Relaxed structures from a DFT study of a free-standing (100) film of 8 cation layers cut from rock salt (Fm-3m) MgO; at +2% biaxial strain, bare

They can include metastable forms, forms that only their symmetry keeps from distorting, and reference structures, such as a clean host or a free molecule. Many lattices were held, and may come from another functional. Learned potentials proposed many of the starting structures, and made any amorphous part.

A bulk crystal (MgO), relaxed in r2SCAN+rVV10 with the lattice of the film's plane held:
{"group": "I4/mmm", "cell": {"a": 3.02, "c": 4.141}, "sites": [["Mg", "2a", 0, 0, 0], ["O", "2b", 0, 0, 0.5]]}

A film (8 Mg and 8 O atoms), relaxed in r2SCAN+rVV10:
16
Lattice="3.0198 0 0 0 3.0198 0 0 0 28.5" pbc="T T F"
Mg 1.506 1.506 7.02
O 3.016 3.016 6.975
O 1.506 1.505 9.075
Mg 3.016 3.015 9.067
Mg 1.506 1.505 11.144
O 3.016 3.015 11.143
O 1.506 1.505 13.215
Mg 3.016 3.015 13.214
Mg 1.506 1.505 15.286
O 3.016 3.015 15.285
O 1.506 1.505 17.357
Mg 3.016 3.015 17.356
Mg 1.506 1.505 19.433
O 3.016 3.015 19.425
O 1.506 1.505 21.525
Mg 3.016 3.015 21.48
